Relaxed structures: ScBi2S4Cl

In ScBi2S4Cl, a fraction x of the S atoms was replaced by Se. Every composition used one cell of 8 atoms with 4 of these sites, and the atoms and the lattice relaxed.

ScBi2S4Cl (C2/m), relaxed in PBEsol (VASP):
{"group": "C2/m", "cell": {"a": 12.239, "b": 3.832, "c": 8.377, "beta": 115.01}, "sites": [["Bi", "4i", 0.2064, 0, 0.7219], ["Cl", "2d", 0, 0.5, 0.5], ["S", "4i", 0.1209, 0.5, 0.9417], ["S", "4i", 0.1568, 0, 0.3203], ["Sc", "2a", 0, 0, 0]]}
